Relaxed structures: F-43m CdTe(100) on P42/mnm MgF2(100)

4 cells of CdTe(100) on 6 of MgF2(100), with [01-1] along [001]; the film is strained by −0.6% and −1.6% in the plane and +1.7% along its normal. The learned potential PET-MAD placed the film on the substrate, for up to three pairs of terminations. DFT then relaxed up to 6 Å on each side of the interface, with the rest of the substrate held and the rest of the film rigid, and the same atoms of each slab alone.

The interface (28 Cd, 96 F, 48 Mg and 28 Te atoms), relaxed in r2SCAN+rVV10:
200
Lattice="9.08 0 0 0 9.1727 0 0 0 53.76" pbc="T T F"
F -0.001 1.638 6.591
F 3.026 1.638 6.591
F 6.052 1.638 6.591
F -0.001 6.224 6.591
F 3.026 6.224 6.591
F 6.052 6.224 6.591
Mg 1.513 2.237 7.573
Mg 4.539 2.237 7.573
Mg 7.566 2.237 7.573
Mg 1.513 6.823 7.573
Mg 4.539 6.823 7.573
Mg 7.566 6.823 7.573
F 0 3.308 8.42
F 3.026 3.308 8.42
F 6.053 3.308 8.42
F 0 7.894 8.42
F 3.026 7.894 8.42
F 6.053 7.894 8.42
F 1.513 0.953 9.033
F 4.539 0.953 9.033
F 7.566 0.953 9.033
F 1.513 5.539 9.033
F 4.539 5.539 9.033
F 7.566 5.539 9.033
Mg -0.001 0.003 9.911
Mg 3.026 0.003 9.911
Mg 6.053 0.003 9.911
Mg -0.001 4.589 9.911
Mg 3.026 4.589 9.911
Mg 6.053 4.589 9.911
F 1.513 3.659 10.799
F 4.54 3.659 10.799
F 7.566 3.659 10.799
F 1.513 8.246 10.799
F 4.54 8.246 10.799
F 7.566 8.246 10.799
F 0 1.375 11.32
F 3.027 1.375 11.32
F 6.053 1.375 11.32
F 0 5.961 11.32
F 3.027 5.961 11.32
F 6.053 5.961 11.32
Mg 1.513 2.293 12.22
Mg 4.54 2.293 12.22
Mg 7.567 2.293 12.22
Mg 1.513 6.88 12.22
Mg 4.54 6.88 12.22
Mg 7.567 6.88 12.22
F 0 3.198 13.125
F 3.027 3.198 13.125
F 6.053 3.198 13.125
F 0 7.784 13.125
F 3.027 7.784 13.125
F 6.053 7.784 13.125
F 1.513 0.905 13.609
F 4.54 0.905 13.609
F 7.567 0.905 13.609
F 1.513 5.491 13.609
F 4.54 5.491 13.609
F 7.567 5.491 13.609
Mg 0 0 14.514
Mg 3.027 0 14.514
Mg 6.053 0 14.514
Mg 0 4.586 14.514
Mg 3.027 4.586 14.514
Mg 6.053 4.586 14.514
F 1.513 3.682 15.418
F 4.54 3.682 15.418
F 7.567 3.682 15.418
F 1.513 8.268 15.418
F 4.54 8.268 15.418
F 7.567 8.268 15.418
F 0 1.388 15.902
F 3.027 1.388 15.902
F 6.053 1.388 15.902
F 0 5.975 15.902
F 3.027 5.975 15.902
F 6.053 5.975 15.902
Mg 1.513 2.293 16.807
Mg 4.54 2.293 16.807
Mg 7.567 2.293 16.807
Mg 1.513 6.88 16.807
Mg 4.54 6.88 16.807
Mg 7.567 6.88 16.807
F 0 3.198 17.712
F 3.027 3.198 17.712
F 6.053 3.198 17.712
F 0 7.784 17.712
F 3.027 7.784 17.712
F 6.053 7.784 17.712
F 1.513 0.905 18.195
F 4.54 0.905 18.195
F 7.567 0.905 18.195
F 1.513 5.491 18.195
F 4.54 5.491 18.195
F 7.567 5.491 18.195
Mg 0 0 19.1
Mg 3.027 0 19.1
Mg 6.053 0 19.1
Mg 0 4.586 19.1
Mg 3.027 4.586 19.1
Mg 6.053 4.586 19.1
F 1.51 3.645 19.973
F 4.548 3.661 19.984
F 7.563 3.656 19.987
F 1.508 8.248 19.987
F 4.546 8.234 19.977
F 7.567 8.24 19.986
F 3.032 1.352 20.54
F 9.075 1.357 20.537
F -0.001 5.946 20.55
F 3.024 5.938 20.544
F 6.059 5.944 20.537
F 6.057 1.36 20.552
Mg 1.507 2.289 21.418
Mg 4.548 2.326 21.424
Mg 7.571 2.312 21.432
Mg 1.508 6.915 21.428
Mg 4.552 6.877 21.421
Mg 7.56 6.89 21.433
F 0.003 3.29 22.242
F 3.013 3.287 22.204
F 3.053 7.872 22.212
F 6.072 3.269 22.31
F 6.054 7.879 22.262
F 9.051 7.863 22.287
F 4.52 1.042 22.91
F 7.601 1.035 22.942
F 1.526 5.626 22.909
F 1.503 1.044 22.958
F 4.561 5.631 22.958
F 7.54 5.624 22.952
Mg 6.052 0.03 23.689
Mg 3.039 4.541 23.669
Mg 0.002 4.588 23.688
Mg 3.019 9.115 23.693
Mg 0.003 9.098 23.832
Mg 6.058 4.506 23.873
F 4.468 3.692 24.549
F 1.56 8.223 24.48
F 1.521 3.766 24.563
F 4.551 8.408 24.623
F 7.665 3.842 24.71
F 7.486 8.467 24.738
Cd 5.708 8.195 26.801
Cd 0.878 3.587 26.894
Te 0.953 0.943 27.049
Te 5.586 1.681 27.005
Te 5.581 5.555 27.033
Te 0.95 6.246 27.024
Cd 3.307 1.293 28.687
Cd 3.252 5.889 28.692
Cd 7.779 1.301 28.768
Cd 7.822 5.887 28.77
Te 3.252 3.591 30.364
Te 7.823 3.594 30.411
Te 3.286 8.18 30.369
Te 7.79 8.182 30.411
Cd 0.998 3.597 32.056
Cd 5.538 3.597 32.056
Cd 0.998 8.184 32.056
Cd 5.538 8.184 32.056
Te 0.998 1.304 33.7
Te 5.538 1.304 33.7
Te 0.998 5.89 33.7
Te 5.538 5.89 33.7
Cd 3.268 1.304 35.376
Cd 7.808 1.304 35.376
Cd 3.268 5.891 35.376
Cd 7.808 5.891 35.376
Te 3.268 3.597 37.02
Te 7.808 3.597 37.02
Te 3.268 8.184 37.02
Te 7.808 8.184 37.02
Cd 0.998 3.597 38.695
Cd 5.538 3.597 38.695
Cd 0.998 8.184 38.695
Cd 5.538 8.184 38.695
Te 0.998 1.304 40.339
Te 5.538 1.304 40.339
Te 0.998 5.89 40.339
Te 5.538 5.89 40.339
Cd 3.268 1.304 42.014
Cd 7.808 1.304 42.014
Cd 3.268 5.891 42.014
Cd 7.808 5.891 42.014
Te 3.267 3.582 43.651
Te 7.805 3.614 43.652
Te 3.265 8.2 43.652
Te 7.808 8.169 43.651
Cd 0.998 3.601 45.336
Cd 5.537 3.601 45.34
Cd 0.997 8.187 45.34
Cd 5.538 8.187 45.336
Te 0.642 1.308 47.028
Te 5.888 1.306 47.03
Te 1.348 5.892 47.03
Te 5.182 5.895 47.028
Cd 3.266 1.304 47.081
Cd 7.806 5.89 47.081

The strained slab of F-43m CdTe(100) alone (28 Cd and 28 Te atoms), relaxed in r2SCAN+rVV10:
56
Lattice="9.08 0 0 0 9.1727 0 0 0 33.6" pbc="T T F"
Cd 0.998 3.635 6.735
Cd 5.539 8.222 6.734
Te 1.001 0.993 6.787
Te 5.54 1.692 6.789
Te 5.541 5.579 6.787
Te 1 6.278 6.79
Cd 3.27 1.341 8.499
Cd 7.811 1.34 8.498
Cd 3.271 5.927 8.498
Cd 7.809 5.927 8.499
Te 3.253 3.634 10.162
Te 7.829 3.634 10.162
Te 3.289 8.22 10.162
Te 7.793 8.221 10.162
Cd 1.001 3.636 11.827
Cd 5.541 3.636 11.827
Cd 1.001 8.222 11.827
Cd 5.541 8.222 11.827
Te 1.001 1.343 13.471
Te 5.541 1.343 13.471
Te 1.001 5.929 13.471
Te 5.541 5.929 13.471
Cd 3.271 1.343 15.146
Cd 7.811 1.343 15.146
Cd 3.271 5.929 15.146
Cd 7.811 5.929 15.146
Te 3.271 3.636 16.79
Te 7.811 3.636 16.79
Te 3.271 8.222 16.79
Te 7.811 8.222 16.79
Cd 1.001 3.636 18.465
Cd 5.541 3.636 18.465
Cd 1.001 8.222 18.465
Cd 5.541 8.222 18.465
Te 1.001 1.343 20.109
Te 5.541 1.343 20.109
Te 1.001 5.929 20.109
Te 5.541 5.929 20.109
Cd 3.271 1.343 21.785
Cd 7.811 1.343 21.785
Cd 3.271 5.929 21.785
Cd 7.811 5.929 21.785
Te 3.27 3.621 23.422
Te 7.808 3.653 23.423
Te 3.268 8.239 23.423
Te 7.81 8.207 23.422
Cd 1.001 3.639 25.106
Cd 5.54 3.639 25.11
Cd 1 8.226 25.11
Cd 5.541 8.226 25.106
Te 0.645 1.347 26.799
Te 5.891 1.344 26.8
Te 1.351 5.931 26.8
Te 5.185 5.933 26.799
Cd 3.268 1.342 26.851
Cd 7.809 5.929 26.851

The interface (28 Cd, 96 F, 48 Mg and 28 Te atoms), relaxed in r2SCAN+rVV10:
200
Lattice="9.08 0 0 0 9.1727 0 0 0 56" pbc="T T F"
F -0.001 1.638 6.524
F 3.026 1.638 6.524
F 6.052 1.638 6.524
F -0.001 6.224 6.524
F 3.026 6.224 6.524
F 6.052 6.224 6.524
Mg 1.513 2.237 7.506
Mg 4.539 2.237 7.506
Mg 7.566 2.237 7.506
Mg 1.513 6.823 7.506
Mg 4.539 6.823 7.506
Mg 7.566 6.823 7.506
F 0 3.308 8.353
F 3.026 3.308 8.353
F 6.053 3.308 8.353
F 0 7.894 8.353
F 3.026 7.894 8.353
F 6.053 7.894 8.353
F 1.513 0.953 8.966
F 4.539 0.953 8.966
F 7.566 0.953 8.966
F 1.513 5.539 8.966
F 4.539 5.539 8.966
F 7.566 5.539 8.966
Mg -0.001 0.003 9.844
Mg 3.026 0.003 9.844
Mg 6.053 0.003 9.844
Mg -0.001 4.589 9.844
Mg 3.026 4.589 9.844
Mg 6.053 4.589 9.844
F 1.513 3.659 10.732
F 4.54 3.659 10.732
F 7.566 3.659 10.732
F 1.513 8.246 10.732
F 4.54 8.246 10.732
F 7.566 8.246 10.732
F 0 1.375 11.253
F 3.027 1.375 11.253
F 6.053 1.375 11.253
F 0 5.961 11.253
F 3.027 5.961 11.253
F 6.053 5.961 11.253
Mg 1.513 2.293 12.153
Mg 4.54 2.293 12.153
Mg 7.567 2.293 12.153
Mg 1.513 6.88 12.153
Mg 4.54 6.88 12.153
Mg 7.567 6.88 12.153
F 0 3.198 13.058
F 3.027 3.198 13.058
F 6.053 3.198 13.058
F 0 7.784 13.058
F 3.027 7.784 13.058
F 6.053 7.784 13.058
F 1.513 0.905 13.542
F 4.54 0.905 13.542
F 7.567 0.905 13.542
F 1.513 5.491 13.542
F 4.54 5.491 13.542
F 7.567 5.491 13.542
Mg 0 0 14.447
Mg 3.027 0 14.447
Mg 6.053 0 14.447
Mg 0 4.586 14.447
Mg 3.027 4.586 14.447
Mg 6.053 4.586 14.447
F 1.513 3.682 15.351
F 4.54 3.682 15.351
F 7.567 3.682 15.351
F 1.513 8.268 15.351
F 4.54 8.268 15.351
F 7.567 8.268 15.351
F 0 1.388 15.835
F 3.027 1.388 15.835
F 6.053 1.388 15.835
F 0 5.975 15.835
F 3.027 5.975 15.835
F 6.053 5.975 15.835
Mg 1.513 2.293 16.74
Mg 4.54 2.293 16.74
Mg 7.567 2.293 16.74
Mg 1.513 6.88 16.74
Mg 4.54 6.88 16.74
Mg 7.567 6.88 16.74
F 0 3.198 17.645
F 3.027 3.198 17.645
F 6.053 3.198 17.645
F 0 7.784 17.645
F 3.027 7.784 17.645
F 6.053 7.784 17.645
F 1.513 0.905 18.128
F 4.54 0.905 18.128
F 7.567 0.905 18.128
F 1.513 5.491 18.128
F 4.54 5.491 18.128
F 7.567 5.491 18.128
Mg 0 0 19.033
Mg 3.027 0 19.033
Mg 6.053 0 19.033
Mg 0 4.586 19.033
Mg 3.027 4.586 19.033
Mg 6.053 4.586 19.033
F 1.514 3.687 19.947
F 7.559 3.668 19.938
F 1.522 8.255 19.937
F 7.565 8.274 19.946
F 4.547 3.674 19.951
F 4.533 8.261 19.953
F 0.003 1.386 20.425
F 3.036 1.389 20.442
F 6.042 5.976 20.444
F 9.077 5.975 20.423
F 6.043 1.372 20.454
F 3.037 5.959 20.456
Mg 1.517 2.313 21.345
Mg 7.562 2.272 21.331
Mg 1.518 6.861 21.331
Mg 7.563 6.903 21.343
Mg 4.543 2.292 21.366
Mg 4.536 6.882 21.369
F 9.039 3.207 22.223
F 0.039 7.795 22.223
F 3.05 3.235 22.25
F 6.073 3.199 22.289
F 3.007 7.785 22.293
F 6.03 7.82 22.255
F 1.513 0.928 22.702
F 7.569 5.514 22.694
F 7.587 0.947 22.796
F 4.538 0.977 22.84
F 1.489 5.532 22.791
F 4.541 5.562 22.843
Mg 0.007 4.529 23.64
Mg 6.072 4.583 23.649
Mg 9.072 9.116 23.643
Mg 2.984 4.525 23.74
Mg 3.011 9.166 23.662
Mg 6.09 9.11 23.752
F 1.453 3.584 24.465
F 7.627 8.177 24.474
F 4.585 3.907 24.709
F 4.497 8.515 24.719
F 7.59 4.336 24.812
F 1.486 8.915 24.817
Te 6.534 1.763 26.084
Te 2.592 6.324 26.085
Cd 4.089 4.38 27.227
Cd 5.047 9.089 27.377
Cd 8.498 0.986 27.779
Cd 0.625 5.572 27.778
Te 4.424 2.597 29.258
Te 9.071 3.328 29.271
Te 4.659 7.173 29.257
Te 0.02 7.908 29.271
Cd 2.299 3.259 30.931
Cd 6.67 3.281 30.853
Cd 6.776 7.845 30.927
Cd 2.428 7.87 30.852
Te 2.276 0.949 32.543
Te 6.816 0.949 32.543
Te 2.276 5.535 32.543
Te 6.816 5.535 32.543
Cd 0.006 0.949 34.218
Cd 4.546 0.949 34.218
Cd 0.006 5.536 34.218
Cd 4.546 5.536 34.218
Te 0.006 3.242 35.862
Te 4.546 3.242 35.862
Te 0.006 7.829 35.862
Te 4.546 7.829 35.862
Cd 2.276 3.242 37.537
Cd 6.816 3.242 37.537
Cd 2.276 7.829 37.537
Cd 6.816 7.829 37.537
Te 2.276 0.949 39.181
Te 6.816 0.949 39.181
Te 2.276 5.535 39.181
Te 6.816 5.535 39.181
Cd 0.006 0.949 40.857
Cd 4.546 0.949 40.857
Cd 0.006 5.536 40.857
Cd 4.546 5.536 40.857
Te 0.006 3.242 42.501
Te 4.546 3.242 42.501
Te 0.006 7.829 42.501
Te 4.546 7.829 42.501
Cd 6.841 3.246 44.168
Cd 2.254 3.253 44.167
Cd 2.301 7.833 44.168
Cd 6.794 7.839 44.167
Te 2.277 0.956 45.826
Te 6.821 0.955 45.836
Te 2.281 5.541 45.836
Te 6.817 5.542 45.826
Cd 0.018 0.358 47.406
Cd 4.549 1.538 47.394
Cd 4.558 4.945 47.406
Cd 0.009 6.124 47.394
Te 4.523 3.232 49.47
Te 9.063 7.819 49.47

The strained slab of F-43m CdTe(100) alone (28 Cd and 28 Te atoms), relaxed in r2SCAN+rVV10:
56
Lattice="9.08 0 0 0 9.1727 0 0 0 38.4" pbc="T T F"
Te 6.816 0.938 7.264
Te 2.274 5.528 7.264
Cd 5.125 0.978 9.334
Cd 8.503 0.988 9.337
Cd 0.585 5.571 9.334
Cd 3.962 5.568 9.337
Te 0.001 3.275 10.894
Te 4.544 3.268 10.89
Te 0.002 7.859 10.891
Te 4.538 7.857 10.894
Cd 2.275 3.243 12.572
Cd 6.811 3.283 12.574
Cd 6.811 7.829 12.572
Cd 2.269 7.869 12.575
Te 2.271 0.97 14.213
Te 6.811 0.97 14.213
Te 2.271 5.557 14.213
Te 6.811 5.557 14.213
Cd 0.001 0.971 15.888
Cd 4.541 0.971 15.888
Cd 0.001 5.557 15.888
Cd 4.541 5.557 15.888
Te 0.001 3.264 17.532
Te 4.541 3.264 17.532
Te 0.001 7.85 17.532
Te 4.541 7.85 17.532
Cd 2.271 3.264 19.207
Cd 6.811 3.264 19.207
Cd 2.271 7.85 19.207
Cd 6.811 7.85 19.207
Te 2.271 0.97 20.851
Te 6.811 0.97 20.851
Te 2.271 5.557 20.851
Te 6.811 5.557 20.851
Cd 0.001 0.971 22.527
Cd 4.541 0.971 22.527
Cd 0.001 5.557 22.527
Cd 4.541 5.557 22.527
Te 0.001 3.264 24.171
Te 4.541 3.264 24.171
Te 0.001 7.85 24.171
Te 4.541 7.85 24.171
Cd 2.248 3.274 25.837
Cd 6.836 3.268 25.838
Cd 2.296 7.854 25.838
Cd 6.788 7.861 25.837
Te 2.272 0.977 27.496
Te 6.816 0.976 27.505
Te 2.276 5.562 27.505
Te 6.812 5.563 27.496
Cd 0.012 0.38 29.076
Cd 4.543 1.559 29.064
Cd 4.552 4.966 29.076
Cd 0.003 6.145 29.064
Te 4.518 3.254 31.14
Te 9.057 7.84 31.14
